Relaxed structures: amorphous SiO2/HfO2 with an oxide layer of 50% Cs and 50% V

Each slab has the added oxide between SiO2 below and HfO2 above. Learned potentials melted, quenched and relaxed it. DFT then relaxed only its middle, for up to 12 steps.

A slab (Cs4Hf24O108Si24V4), relaxed in r2SCAN:
164
Lattice="10.5 0 0 0 10.5 0 0 0 30" pbc="T T F"
O 0.125 0.099 5.102
O 0.422 7.996 5.16
O 2.744 9.601 5.309
O 8.546 9.056 5.406
O 8.246 1.367 5.527
Si 1.164 9.407 5.568
O 7.656 3.997 5.711
O 8.871 6.288 5.669
Si 9.131 0.048 5.809
Si 9.46 7.758 5.89
O 6.388 6.367 6.246
O 4.395 0.877 6.259
O 4.925 8.612 6.324
Si 7.702 5.45 6.445
Si 7.792 2.586 6.516
Si 3.871 9.848 6.494
O 3.899 6.18 6.966
Si 5.206 7.167 7.007
O 3.931 3.467 7.07
O 6.352 2.299 7.17
O 1.158 9.436 7.179
Si 4.771 2.083 7.302
O 9.299 10.493 7.438
O 9.624 7.905 7.525
O 8.867 2.793 7.727
Si 3.706 4.853 7.902
Si 10.282 9.322 7.986
O 7.91 5.144 8.051
O 3.472 9.816 8.082
O 2.251 5.004 8.601
O 5.641 7.363 8.572
O 4.45 1.598 8.815
Si 8.786 3.986 8.838
O 10.231 4.684 9.024
O 4.875 4.867 9.026
Si 3.751 0.234 9.399
Si 1.191 4.414 9.601
O 10.431 9.457 9.568
O 1.568 2.847 9.668
Si 5.397 6.23 9.731
O 2.375 0.528 10.284
O 8.475 3.324 10.277
O 4.815 10.052 10.427
O 6.794 5.924 10.466
O 8.942 7.488 10.458
O 4.263 6.699 10.779
Si 1.603 1.837 10.901
Si 10.112 8.562 10.899
O 1.342 4.994 11.097
O 0.975 7.634 11.075
Si 7.636 7.035 11.271
O 0.057 1.905 11.49
O 6.672 8.337 11.456
Si 9.122 2.737 11.653
Si 5.442 9.34 11.738
Si 1.248 6.34 11.981
O 2.639 2.306 12.111
O 7.942 1.763 12.207
O 9.793 9.348 12.216
Si 4.167 6.889 12.416
O 4.285 8.558 12.556
O 9.307 3.933 12.715
O 8.076 6.366 12.672
O 6.097 10.456 12.729
O 5.327 2.421 12.82
O 2.601 6.579 12.832
Si 6.625 1.431 13.038
O 0.124 6.139 13.13
Si 3.769 2.23 13.235
O 5.176 6.099 13.28
Si 9.166 5.413 13.434
Cs 1.556 9.383 13.828
O 3.612 0.926 14.218
O 3.397 3.268 14.512
Cs 8.148 8.755 14.505
O 7.116 1.461 14.626
O 8.897 5.403 14.978
V 3.274 1.977 15.738
Cs 5.986 5.314 15.662
O 1.497 1.433 15.754
Cs 1.213 5.282 15.767
O 5.39 8.672 15.872
V 6.71 1.548 16.335
O 5.017 1.704 16.32
V 4.199 8.7 16.936
O 9.871 0.119 17.03
O 3.377 7.18 17.028
O 3.265 10.181 16.993
V 0.394 1.454 17.105
O 7.37 2.889 17.135
O 3.023 3.052 17.067
O 7.186 0.218 17.247
O 10.131 2.945 17.216
O 1.452 1.264 18.539
Hf 8.568 3.521 18.73
O 4.639 8.754 18.715
O 2.012 5.126 18.785
O 7.295 5.22 18.762
O 9.794 5.202 18.803
O 7.295 8.406 18.777
O 9.806 8.438 18.823
Hf 8.547 10.098 18.786
O 4.521 5.069 18.857
O 4.247 1.603 19.011
O 2.094 8.578 18.97
O 9.194 1.551 19.12
Hf 3.24 3.469 19.073
Hf 3.141 6.787 19.116
Hf 3.077 10.362 19.152
Hf 8.468 6.814 19.288
O 6.933 3.123 20.054
O 6.932 10.491 20.137
Hf 0.613 5.037 20.338
Hf 5.913 5.04 20.293
Hf 5.917 8.596 20.322
Hf 0.327 1.553 20.376
Hf 5.702 1.568 20.404
O 1.689 3.183 20.372
Hf 0.626 8.575 20.384
O 1.715 6.78 20.627
O 1.675 10.437 20.633
O 6.997 6.819 20.711
O 4.479 6.92 20.7
O 4.482 3.399 20.83
O 9.68 3.418 20.756
O 4.439 10.24 20.808
O 9.657 10.204 20.75
O 9.717 6.813 20.867
O 0.344 1.576 22.472
O 5.592 1.575 22.46
O 0.343 5.079 22.473
O 5.592 5.082 22.465
O 0.344 8.573 22.472
O 5.591 8.575 22.462
O 3.065 1.575 22.658
O 8.316 1.576 22.662
O 3.062 5.079 22.653
O 8.317 5.077 22.663
O 3.062 8.572 22.659
O 8.316 8.576 22.665
Hf 4.181 3.328 22.94
Hf 4.182 6.826 22.945
Hf 4.18 10.324 22.942
Hf 9.434 3.326 22.953
Hf 9.434 6.828 22.956
Hf 9.432 10.326 22.954
Hf 6.842 1.575 24.047
Hf 6.846 5.076 24.05
Hf 1.599 1.574 24.053
Hf 1.6 5.075 24.054
Hf 1.597 8.573 24.057
Hf 6.841 8.576 24.051
O 0.303 3.326 24.427
O 5.549 3.327 24.414
O 0.301 6.832 24.433
O 5.548 6.835 24.424
O 0.305 10.328 24.426
O 5.549 10.327 24.415
O 2.746 3.328 24.47
O 7.99 3.326 24.474
O 2.746 6.821 24.477
O 7.989 6.824 24.478
O 2.747 10.323 24.475
O 7.99 10.326 24.478

A slab (Cs4Hf24O108Si24V4), relaxed in r2SCAN:
164
Lattice="10.5 0 0 0 10.5 0 0 0 30" pbc="T T F"
O 7.008 1.477 5.168
O 7.602 4.289 5.201
O 7.91 9.407 5.254
O 3.692 1.853 5.369
O 8.846 6.849 5.427
O 3.615 4.779 5.469
O 2.352 7.379 5.544
O 5.194 10.15 5.572
O 0.074 8.82 5.777
Si 6.789 10.482 5.813
Si 7.038 2.917 5.938
O 2.514 9.981 5.87
Si 9.007 8.393 5.979
Si 3.836 0.393 6.122
Si 3.943 3.288 6.123
Si 7.943 5.652 6.074
Si 2.973 6.073 6.291
Si 1.629 8.667 6.265
O 6.534 6.389 6.386
O 5.534 3.272 6.479
O 1.665 5.462 7.043
O 8.116 2.613 7.104
O 4.109 6.675 7.297
O 2.869 3.189 7.353
O 8.678 5.124 7.438
O 6.96 10.434 7.433
O 8.649 8.45 7.578
O 3.984 0.674 7.728
O 0.127 3.354 7.656
Si 5.672 6.67 7.717
Si 1.584 4.051 7.821
O 1.655 8.47 7.891
Si 9.042 3.619 7.952
O 6.181 8.06 8.413
Si 7.398 9.168 8.354
O 5.913 5.393 8.685
Si 4.311 1.067 9.266
O 4.201 2.665 9.407
O 1.913 4.108 9.414
Si 1.215 8.394 9.41
O 8.795 3.633 9.558
O 0.172 7.158 9.7
O 5.792 0.719 9.837
O 7.68 9.55 9.891
O 0.537 9.784 9.879
O 3.277 0.407 10.305
Si 3.163 3.541 10.303
Si 5.571 5.385 10.29
O 2.542 8.057 10.305
O 4.179 4.73 10.752
O 5.47 6.883 10.842
Si 8.398 4.357 10.944
Si 6.566 10.262 10.871
O 6.854 4.727 10.995
O 10.373 1.566 11.162
Si 0.251 6.437 11.159
O 9.414 5.584 11.335
Si 0.316 10.482 11.312
O 1.754 5.733 11.386
O 2.641 2.61 11.512
O 5.555 9.249 11.601
Si 2.333 7.266 11.711
Si 3.005 1.005 11.841
O 7.378 0.526 12.059
Si 5.207 7.783 12.142
O 9.635 9.713 12.115
O 1.643 0.117 12.219
O 8.543 3.387 12.23
O 0.777 7.639 12.235
V 9.941 2.442 12.636
O 3.622 7.56 12.611
O 4.036 0.836 12.988
Si 8.525 10.416 13.057
O 0.584 3.262 13.377
O 6.063 7.363 13.407
O 9.332 1.222 13.718
O 7.96 9.558 14.256
Cs 5.965 2.172 14.559
V 6.016 6.802 15.128
O 6.121 5.162 15.155
Cs 9.507 5.465 15.186
Cs 2.547 9.459 15.176
Cs 2.856 4.901 15.497
O 4.634 7.227 15.892
O 8.485 2.728 16.026
O 7.375 7.495 16.049
Hf 7.959 9.436 16.303
O 9.617 0.223 16.466
O 0.666 2.984 16.622
O 0.975 7.168 16.622
O 6.375 0.002 16.651
V 9.736 1.986 16.681
O 7.653 8.874 18.277
O 4.581 2.095 18.435
O 9.638 2.187 18.43
O 2.059 5.151 18.371
O 2.383 9.394 18.43
O 4.817 5.346 18.517
O 7.302 5.27 18.452
O 10.042 5.257 18.456
Hf 0.853 6.908 18.453
O 7.105 1.885 18.618
O 5.055 8.749 18.561
Hf 6.194 0.039 18.706
O 1.657 1.484 18.755
Hf 0.796 3.573 18.754
Hf 6.176 7.01 18.773
O 0.005 8.947 18.757
Hf 6.062 3.615 18.925
V 1.207 10.359 19.264
Hf 3.41 5.325 19.945
O 2.41 7.148 19.889
Hf 3.439 1.84 20.012
Hf 8.717 5.347 20.002
Hf 3.631 8.776 19.998
Hf 8.893 8.834 20.001
Hf 8.559 1.865 20.102
O 7.618 0.004 20.22
O 2.309 3.529 20.178
O 7.574 7.141 20.176
O 4.814 0.14 20.358
O 10.161 0.179 20.442
O 7.515 3.628 20.378
O 10.062 7.027 20.43
O 4.81 3.577 20.509
O 10.09 3.569 20.467
O 4.892 7.05 20.456
O 2.259 10.41 20.632
O 3.713 1.835 22.138
O 8.963 1.818 22.137
O 3.714 5.329 22.131
O 8.963 5.319 22.132
O 3.713 8.837 22.134
O 8.963 8.821 22.135
O 0.992 1.828 22.333
O 6.242 1.826 22.33
O 0.992 5.326 22.333
O 6.242 5.326 22.327
O 0.99 8.831 22.334
O 6.242 8.829 22.329
Hf 5.126 0.078 22.62
Hf 10.376 0.078 22.622
Hf 5.127 3.577 22.616
Hf 10.378 3.575 22.619
Hf 5.13 7.078 22.613
Hf 10.38 7.075 22.618
Hf 2.463 1.831 23.724
Hf 7.712 1.821 23.721
Hf 2.468 5.328 23.719
Hf 7.715 5.321 23.717
Hf 2.465 8.831 23.721
Hf 7.713 8.821 23.72
O 3.758 0.082 24.095
O 6.565 0.074 24.148
O 9.007 0.066 24.096
O 1.317 3.58 24.149
O 3.761 3.584 24.093
O 6.566 3.574 24.144
O 9.007 3.57 24.09
O 1.323 7.08 24.144
O 3.764 7.081 24.085
O 6.57 7.075 24.141
O 9.012 7.065 24.09
O 1.316 0.083 24.15

A slab (Cs4Hf24O108Si24V4), relaxed in r2SCAN:
164
Lattice="10.5 0 0 0 10.5 0 0 0 30" pbc="T T F"
O 0.666 5.363 5.128
O 9.705 2.914 5.21
O 2.442 7.147 5.498
O 10.183 0.298 5.637
O 4.953 0.424 5.569
O 7.594 1.298 5.648
O 0.193 8.203 5.734
O 2.316 9.972 5.735
Si 10.303 4.247 5.944
Si 9.18 1.547 5.987
O 4.221 5.457 5.976
Si 0.956 6.766 5.951
O 5.508 2.968 6.104
O 6.653 5.391 6.242
O 4.506 8.368 6.197
Si 0.749 9.684 6.2
Si 6.073 1.426 6.251
Si 3.874 9.891 6.271
O 9.153 5.271 6.402
Si 3.725 6.947 6.434
Si 5.353 4.503 6.621
Si 7.882 5.614 7.247
O 0.578 3.699 7.265
O 9.308 1.839 7.585
O 0.909 6.389 7.551
O 6.154 0.969 7.816
O 0.769 9.697 7.833
O 3.804 10.355 7.836
O 7.91 7.113 7.897
O 3.369 6.848 8.03
O 5.13 4.514 8.242
Si 10.492 2.656 8.36
O 7.689 4.542 8.468
O 1.204 1.643 8.738
Si 2.011 6.292 8.736
Si 4.909 0.551 8.785
Si 0.931 0.096 9.207
Si 6.322 4.851 9.298
Si 7.598 7.49 9.43
O 8.18 9.861 9.498
O 2.223 4.904 9.6
O 9.9 3.356 9.683
O 6.998 8.993 9.665
O 1.54 7.38 9.84
O 4.736 9.705 9.839
O 6.421 6.403 9.851
O 4.875 1.672 9.969
O 10.171 0.057 10.178
O 2.199 10.28 10.174
O 8.947 7.337 10.318
O 6.192 3.899 10.55
Si 3.523 9.756 10.91
Si 8.65 0.193 10.961
Si 2.274 4.574 11.219
Si 9.957 3.132 11.289
O 7.002 0.653 11.37
Si 1.716 7.449 11.443
Si 5.488 1.178 11.45
O 1.093 3.473 11.637
O 9.284 1.7 11.687
O 3.829 4.287 11.719
O 3.034 8.394 11.702
Si 9.254 7.893 11.815
Si 5.427 3.961 11.963
O 9.05 4.29 12.024
O 1.906 5.944 12.004
O 4.286 0.189 12.05
O 0.344 7.969 12.117
O 8.706 9.406 12.07
O 5.46 2.439 12.515
O 8.448 6.793 12.746
O 6.463 4.925 12.832
Si 8.115 5.199 12.999
Cs 5.705 8.06 13.107
O 3.54 6.118 14.361
O 8.514 4.889 14.529
Cs 8.683 0.399 14.933
Cs 1.375 4.051 15.182
V 3.641 6.782 15.842
O 5.08 7.766 15.891
O 0.65 10.178 15.97
O 7.98 7.321 16.068
O 2.285 7.862 16.13
Cs 5.236 2.551 16.191
V 8.447 5.661 16.191
O 9.96 5.338 16.895
V 1.843 9.448 16.876
O 7.191 4.893 16.984
O 3.567 5.444 16.967
O 6.757 10.211 16.988
O 3.234 10.465 17.055
Hf 6.52 8.256 17.242
O 5.747 6.789 18.548
O 7.978 8.758 18.688
O 1.51 9.124 18.677
O 5.188 1.276 18.8
O 1.68 3.883 18.759
O 1.585 6.399 18.803
O 5.173 9.217 18.829
O 8.684 3.823 18.925
O 5.14 4.102 18.902
O 8.651 6.345 18.899
O 8.908 0.867 19.024
O 1.573 1.096 18.962
Hf 3.276 5.188 18.988
Hf 3.548 0.079 19.125
Hf 6.977 0.068 19.07
Hf 10.373 5.257 19.112
Hf 6.975 5.19 19.163
V 0.136 0.198 19.528
O 3.537 6.749 20.305
Hf 1.679 7.806 20.291
Hf 8.697 2.538 20.412
Hf 1.696 2.665 20.4
Hf 5.182 2.675 20.366
Hf 8.572 7.797 20.364
Hf 5.261 7.867 20.355
O 6.925 1.537 20.547
O 3.441 1.535 20.576
O 10.41 6.786 20.586
O 6.907 6.666 20.741
O 3.355 9.27 20.734
O 10.39 9.32 20.684
O 10.472 1.532 20.812
O 3.352 4.05 20.796
O 6.906 4.006 20.84
O 10.481 4.056 20.8
O 6.893 9.318 20.835
O 1.659 2.907 22.487
O 5.162 2.904 22.482
O 8.661 2.908 22.481
O 1.668 8.158 22.469
O 5.162 8.156 22.48
O 8.661 8.158 22.473
O 1.665 0.187 22.666
O 5.166 0.183 22.678
O 8.663 0.186 22.673
O 1.667 5.432 22.671
O 5.165 5.432 22.672
O 8.665 5.436 22.67
Hf 3.415 4.317 22.965
Hf 6.915 4.318 22.961
Hf 10.414 4.32 22.966
Hf 3.414 9.569 22.957
Hf 6.915 9.57 22.963
Hf 10.415 9.573 22.951
Hf 1.664 1.652 24.067
Hf 5.165 1.655 24.067
Hf 8.665 1.657 24.066
Hf 1.667 6.909 24.055
Hf 5.166 6.903 24.062
Hf 8.666 6.908 24.058
O 3.414 2.949 24.441
O 6.912 2.949 24.436
O 10.408 2.953 24.443
O 3.409 8.201 24.432
O 6.918 8.198 24.435
O 10.416 8.204 24.422
O 3.411 0.506 24.486
O 6.917 0.507 24.494
O 10.417 0.509 24.483
O 3.417 5.759 24.487
O 6.916 5.757 24.486
O 10.416 5.763 24.485

A slab (Cs4Hf24O108Si24V4), relaxed in r2SCAN:
164
Lattice="10.5 0 0 0 10.5 0 0 0 31" pbc="T T F"
O 6.724 8.22 5.446
O 9.567 7.525 5.467
O 1.742 6.793 5.923
O 4.538 7.1 5.967
Si 8.147 7.855 6.235
Si 0.199 6.823 6.445
Si 5.357 8.448 6.384
O 7.968 3.675 6.616
O 10.166 5.298 6.695
Si 3.17 6.574 6.695
O 4.016 9.436 6.726
O 6.979 1.038 6.908
O 5.403 3.307 6.896
O 3.407 5.007 6.947
O 8.493 9.266 7.017
O 7.877 6.436 7.08
Si 6.842 2.643 7.244
Si 8.683 5.002 7.301
O 6.141 8.973 7.741
Si 7.304 10.127 7.729
O 0.11 7.643 7.847
Si 4.506 4.257 7.862
O 3.148 7.397 8.1
Si 3.329 9.028 8.175
O 1.824 9.548 8.424
O 5.345 5.358 8.776
O 6.963 2.756 8.854
O 3.683 3.305 8.874
O 8.854 4.557 8.875
Si 0.592 8.653 9.011
O 7.638 0.006 9.255
O 9.391 1.949 9.501
O 4.172 9.455 9.49
O 10.077 9.801 9.494
Si 8.333 3.194 9.57
Si 9.036 0.419 9.96
O 0.966 7.611 10.176
Si 5.392 5.786 10.355
O 4.57 7.133 10.443
Si 3.437 3.545 10.498
O 1.975 4.171 10.792
Si 4.441 8.65 10.899
O 7.757 3.516 11.022
O 4.598 4.565 11.078
O 6.751 6.169 11.176
O 9.202 7.004 11.407
O 8.87 0.438 11.543
O 3.57 2.274 11.472
Si 0.286 7.287 11.596
O 5.76 9.194 11.704
O 10.132 3.71 11.877
O 3.232 8.543 11.984
Si 1.087 4.396 12.146
O 2.205 0.294 12.301
O 0.94 6.008 12.315
Si 7.927 6.48 12.254
Si 8.608 3.676 12.375
O 0.582 8.63 12.445
Si 3.395 1.311 12.771
Si 2.033 9.263 12.787
O 4.937 0.79 12.94
O 8.161 5.068 13.038
Si 8.682 0.893 13.075
Si 5.893 9.998 13.13
O 8.103 2.423 13.254
O 1.629 3.722 13.473
O 7.746 7.519 13.498
O 7.402 10.477 13.572
O 10.101 0.95 13.812
Cs 5.29 3.891 14.052
O 2.961 1.756 14.249
O 2.137 9.098 14.403
O 5.283 9.176 14.375
Hf 0.947 2.235 14.759
Si 8.476 7.62 14.989
O 9.659 8.75 15.02
O 9.952 3.444 15.207
O 5.112 6.432 15.227
O 9.017 6.199 15.461
V 0.788 9.302 15.579
V 5.564 7.942 15.659
O 0.804 0.44 16.038
O 7.325 8.143 16.018
Hf 9.263 4.615 16.595
O 1.782 2.86 16.681
Cs 8.137 0.459 16.857
Cs 3.909 0.588 16.924
O 1.191 8.455 16.87
O 4.734 8.351 16.993
O 7.47 4.272 17.421
Cs 2.951 6.025 17.404
O 9.828 2.651 17.774
O 10.414 5.484 17.951
V 0.934 2.51 18.133
O 1.393 1.041 18.849
Hf 7.05 4.526 19.3
O 1.257 3.703 19.437
O 6.4 10.075 19.404
O 5.439 5.722 19.476
O 3.517 10.042 19.578
O 8.322 6.208 19.752
Hf 10.292 5.366 19.892
O 5.857 3.065 20.006
O 8.875 3.821 20.11
O 8.639 1.155 20.379
V 7.655 10.288 20.535
O 1.78 5.787 20.624
Hf 2.11 0.486 20.729
O 8.654 8.944 20.707
Hf 4.853 9.371 20.803
O 3.304 2.202 21.177
O 6.268 7.84 21.243
Hf 5.085 6.202 21.297
O 10.226 6.967 21.338
O 3.649 7.673 21.254
O 1.088 9.382 21.326
O 0.641 1.971 21.432
Hf 1.905 3.682 21.361
Hf 8.186 7.102 21.472
Hf 9.128 2.66 21.697
Hf 1.633 7.521 21.71
Hf 5.282 2.736 21.81
O 6.924 5.373 21.922
O 6.647 10.369 21.941
O 0.012 4.381 22.009
O 3.845 4.588 21.978
O 3.655 10.297 22.068
O 7.18 2.668 22.272
O 1.804 1.119 23.604
O 5.315 1.12 23.601
O 8.809 1.125 23.601
O 1.812 6.368 23.596
O 5.307 6.37 23.598
O 8.808 6.373 23.596
O 1.81 3.839 23.792
O 5.308 3.841 23.788
O 8.809 3.846 23.796
O 1.807 9.091 23.793
O 5.308 9.092 23.798
O 8.807 9.096 23.792
Hf 0.06 4.957 24.079
Hf 3.559 4.957 24.079
Hf 7.058 4.959 24.078
Hf 0.057 10.211 24.085
Hf 3.557 10.205 24.084
Hf 7.058 10.211 24.086
Hf 1.808 2.372 25.187
Hf 5.309 2.373 25.183
Hf 8.808 2.373 25.187
Hf 1.807 7.618 25.182
Hf 5.307 7.62 25.185
Hf 8.807 7.623 25.18
O 0.055 1.077 25.562
O 3.56 1.076 25.553
O 7.062 1.078 25.561
O 0.059 3.52 25.61
O 3.559 3.518 25.609
O 7.056 3.521 25.608
O 0.06 6.327 25.55
O 3.558 6.324 25.554
O 7.057 6.327 25.553
O 0.056 8.768 25.609
O 3.555 8.767 25.612
O 7.058 8.769 25.611

A slab (Cs4Hf24O108Si24V4), relaxed in r2SCAN:
164
Lattice="10.5 0 0 0 10.5 0 0 0 30" pbc="T T F"
O 8.241 4.316 5.086
O 5.349 4.508 5.218
O 0.232 5.026 5.205
O 10.277 2.437 5.607
O 2.716 5.594 5.619
O 0.695 7.567 5.675
Si 9.689 3.949 5.791
Si 6.854 4.629 5.9
O 0.072 10.287 5.854
O 8.18 1.117 6.048
Si 1.188 6.043 6.023
O 2.595 9.152 6.034
Si 3.985 4.705 6.144
O 5.634 1.477 6.267
Si 0.996 9.025 6.342
Si 9.772 1.103 6.406
O 3.477 3.138 6.383
O 6.851 6.189 6.41
O 5.046 8.304 6.847
Si 7.044 1.832 6.962
Si 4.295 1.884 7.08
O 6.988 3.467 7.052
Si 3.743 9.258 7.184
Si 5.669 6.847 7.35
O 3.729 0.395 7.397
O 9.613 4.097 7.419
O 4.532 5.652 7.394
O 0.929 5.877 7.634
O 0.747 9.041 7.953
O 9.845 1.242 8.057
O 8.274 9.11 8.385
O 7.288 1.22 8.458
O 4.702 2.615 8.464
Si 10.188 5.199 8.457
O 3.22 8.6 8.577
O 8.946 6.193 8.741
Si 8.653 0.238 8.772
O 6.398 7.083 8.775
Si 8.007 7.542 9.069
Si 1.696 8.805 9.223
O 3.114 4.354 9.791
O 0.379 4.583 9.772
Si 3.891 2.921 9.853
O 2.701 1.826 10.068
O 1.149 7.625 10.132
O 1.394 10.104 10.118
O 9.15 0.12 10.302
O 8.162 7.879 10.635
Si 1.734 4.613 10.677
Cs 5.949 9.995 11.068
Si 0.075 10.319 11.091
O 4.836 2.833 11.207
Si 1.943 1.895 11.544
O 1.966 5.908 11.551
O 0.496 1.243 11.705
O 7.538 5.57 11.733
Si 1.004 7.259 11.748
O 1.659 3.455 11.792
Si 8.444 6.819 11.896
O 10.052 6.573 12.051
O 10.492 9.114 12.123
Cs 4.762 6.247 12.377
O 3.119 1.409 12.557
Si 4.452 2.333 12.753
O 1.922 7.884 12.938
O 8.007 7.648 13.246
O 5.594 1.364 13.339
O 4.247 3.623 13.717
O 6.718 9.669 14.158
O 0.795 0.526 14.27
Cs 7.93 4.549 14.347
Hf 0.921 9.018 14.256
O 7.944 1.468 14.449
Si 7.972 8.666 14.493
Si 6.507 0.767 14.601
O 9.357 9.438 14.764
O 2.785 9.773 14.965
O 2.588 2.24 15.134
Hf 9.732 1.204 15.323
Si 3.553 3.572 15.254
O 10.325 3.058 15.368
O 2.511 4.767 15.52
V 2.255 0.659 15.805
O 7.653 7.796 15.856
O 1.098 7.952 15.945
O 5.809 0.804 16.024
O 4.67 3.294 16.346
O 0.743 0.545 16.743
Hf 0.968 4.07 16.675
Cs 4.6 8.312 16.679
O 7.459 3.334 16.771
O 3.261 0.719 17.157
O 8.903 1.012 17.245
O 0.166 5.719 17.6
V 8.062 8.128 17.586
Hf 4.952 1.765 17.685
V 8.2 2.552 17.942
Hf 1.008 7.605 17.861
O 9.912 3.222 18.03
O 2.139 3.364 18.022
O 9.665 8.681 17.959
O 7.087 9.318 18.085
O 7.765 6.724 18.523
O 2.821 7.002 18.611
Hf 10.401 0.267 18.698
O 6.746 1.643 18.694
O 1.426 9.369 18.9
O 4.686 0.051 19.184
O 4.575 3.099 19.207
Hf 9.81 4.836 19.367
O 7.991 3.655 19.451
O 1.331 1.283 19.634
O 8.836 0.296 19.934
Hf 2.42 3.164 20.005
O 0.763 6.785 19.995
Hf 2.897 10.368 20.111
Hf 6.796 10.469 20.172
O 0.645 3.989 20.342
V 2.438 6.809 20.326
Hf 6.196 3.251 20.413
Hf 7.015 6.615 20.508
O 6.59 8.531 20.584
O 3.059 5.234 20.674
O 5.778 5.188 20.734
O 3.248 8.428 20.805
O 3.398 1.627 20.933
O 8.744 5.6 20.858
O 6.186 1.498 21.226
O 2.26 3.361 22.473
O 7.509 3.355 22.473
O 2.259 6.856 22.473
O 7.508 6.859 22.473
O 2.258 10.355 22.471
O 7.508 10.358 22.474
O 4.788 3.357 22.671
O 10.039 3.356 22.669
O 4.788 6.858 22.668
O 10.037 6.852 22.67
O 4.789 10.357 22.67
O 10.035 10.355 22.669
Hf 3.676 1.606 22.954
Hf 8.924 1.607 22.955
Hf 3.674 5.107 22.956
Hf 8.924 5.104 22.956
Hf 3.674 8.608 22.955
Hf 8.923 8.604 22.955
Hf 1.012 3.356 24.059
Hf 6.261 3.356 24.06
Hf 1.011 6.853 24.059
Hf 6.26 6.857 24.058
Hf 1.01 10.354 24.056
Hf 6.262 10.356 24.06
O 2.308 1.608 24.424
O 7.559 1.609 24.431
O 2.308 5.109 24.431
O 7.555 5.107 24.428
O 2.309 8.606 24.43
O 7.559 8.607 24.431
O 5.116 1.606 24.485
O 10.367 1.606 24.482
O 5.114 5.108 24.483
O 10.365 5.104 24.486
O 5.117 8.609 24.482
O 10.367 8.604 24.48

A slab (Cs4Hf24O108Si24V4), relaxed in r2SCAN:
164
Lattice="10.5 0 0 0 10.5 0 0 0 30" pbc="T T F"
O 6.974 1.133 5.051
O 4.211 0.313 5.232
O 9.504 0.503 5.241
O 8.792 3.213 5.241
O 1.548 0.157 5.275
Si 8.408 1.641 5.64
O 10.424 8.464 5.769
Si 5.689 0.572 5.902
Si 2.854 0.858 5.947
O 9.564 5.928 5.889
Si 0.152 10.073 5.934
O 3.076 2.492 6.022
Si 8.686 4.574 6.186
O 7.142 5.053 6.168
O 6.045 9.573 6.396
Si 9.586 7.378 6.666
O 4.683 4.481 6.785
O 8.088 7.968 6.765
O 5.433 1.809 6.938
Si 4.251 2.934 7.084
Si 5.97 5.375 7.231
O 8.391 1.663 7.274
O 5.741 6.997 7.31
Si 6.633 8.383 7.309
O 2.651 0.529 7.558
O 0.504 2.255 7.612
O 0.215 10.229 7.57
O 9.149 4.119 7.68
Si 9.465 2.589 8.076
Si 1.196 0.878 8.191
O 10.138 7.206 8.199
O 3.826 2.789 8.623
O 6.43 4.784 8.667
O 6.766 9.087 8.751
O 9.313 2.308 9.656
O 8.239 6.403 9.703
Si 9.848 6.622 9.685
O 1.057 1.006 9.792
O 0.275 5.31 10.036
Si 6.95 5.45 10.062
Si 3.731 3.004 10.194
O 5.89 0.566 10.284
O 2.683 4.194 10.35
Si 6.586 9.601 10.288
O 5.612 6.252 10.515
Si 10.436 1.808 10.722
Cs 2.639 9.214 10.67
O 10.319 7.716 10.797
O 3.487 1.53 10.924
O 5.225 3.125 10.872
O 8.046 9.693 10.96
Si 1.266 4.519 11.068
O 5.583 8.678 11.197
Si 5.116 1.531 11.352
O 0.581 3.095 11.44
O 7.511 4.626 11.358
O 9.903 0.797 11.824
Si 5.353 7.186 11.829
O 3.793 7.024 12.267
Si 8.779 10.228 12.328
O 1.696 5.278 12.405
Si 10.271 7.659 12.454
O 5.371 1.195 12.859
V 7.806 5.547 12.893
O 9.44 6.328 12.874
O 6.465 6.727 12.911
O 1.33 7.709 12.937
O 9.541 8.979 12.98
Si 2.464 6.532 13.127
O 7.781 0.453 13.324
Si 6.256 0.345 13.991
O 7.647 4.556 14.093
O 5.731 9.344 14.162
O 2.863 6.147 14.606
Cs 10.025 2.865 14.94
O 0.745 0.24 15.318
O 6.1 1.057 15.398
O 3.414 10.297 15.586
O 1.489 8.139 16.09
Hf 5.274 9.466 16.244
V 1.858 9.957 16.199
V 2.731 6.943 16.276
O 4.238 7.711 16.599
Cs 3.525 2.866 16.819
O 6.765 3.108 16.814
O 7.147 9.646 16.806
Hf 7.05 1.141 17.383
O 0.792 2.805 17.369
O 2.248 5.847 17.378
O 9.006 1.424 17.452
O 8.165 5.451 17.599
V 6.782 4.538 17.747
O 5.265 5.313 17.736
O 5.087 0.248 17.809
O 1.769 10.239 17.88
Si 10.149 2.255 18.284
Cs 9.474 8.74 18.409
O 9.498 3.375 19.301
O 10.353 6.018 19.34
O 6.754 1.593 19.366
O 0.125 1.239 19.526
O 6.811 4.108 19.456
O 3.343 4.238 19.56
O 6.79 6.572 19.648
O 3.296 6.774 19.627
O 3.411 1.556 19.654
Hf 1.874 0.168 19.944
Hf 5.206 0.298 19.871
Hf 8.596 5.377 19.944
Hf 1.653 5.452 19.862
Hf 4.949 5.486 19.882
O 6.618 9.468 20.316
O 3.715 9.579 20.361
O 1.296 8.962 20.676
O 1.35 3.796 21.005
Hf 3.296 2.884 21.128
Hf 10.161 2.554 21.17
Hf 6.902 2.732 21.165
Hf 6.811 7.782 21.219
Hf 2.93 7.95 21.218
O 5.112 4.001 21.315
O 8.543 4.003 21.451
O 8.487 6.717 21.54
O 1.588 1.346 21.634
O 5.158 1.429 21.606
O 8.495 1.443 21.643
O 1.688 6.388 21.619
O 5 6.861 21.572
O 3.28 2.592 23.293
O 6.791 2.59 23.296
O 10.288 2.592 23.296
O 3.284 7.84 23.288
O 6.792 7.84 23.29
O 10.286 7.84 23.289
O 3.282 0.063 23.488
O 6.788 0.062 23.485
O 10.284 0.064 23.491
O 3.286 5.312 23.488
O 6.784 5.31 23.485
O 10.283 5.311 23.489
Hf 1.533 1.179 23.779
Hf 5.035 1.177 23.772
Hf 8.536 1.181 23.777
Hf 1.534 6.426 23.77
Hf 5.036 6.427 23.773
Hf 8.535 6.428 23.771
Hf 3.283 3.84 24.88
Hf 6.784 3.843 24.879
Hf 10.284 3.841 24.882
Hf 3.283 9.088 24.875
Hf 6.787 9.091 24.875
Hf 10.284 9.088 24.876
O 5.031 2.545 25.244
O 1.537 7.791 25.245
O 5.036 7.795 25.244
O 8.538 7.794 25.246
O 1.536 2.545 25.256
O 8.539 2.546 25.254
O 1.533 4.988 25.303
O 5.036 4.988 25.306
O 8.531 4.989 25.303
O 1.533 10.234 25.306
O 5.035 10.236 25.298
O 8.534 10.238 25.305
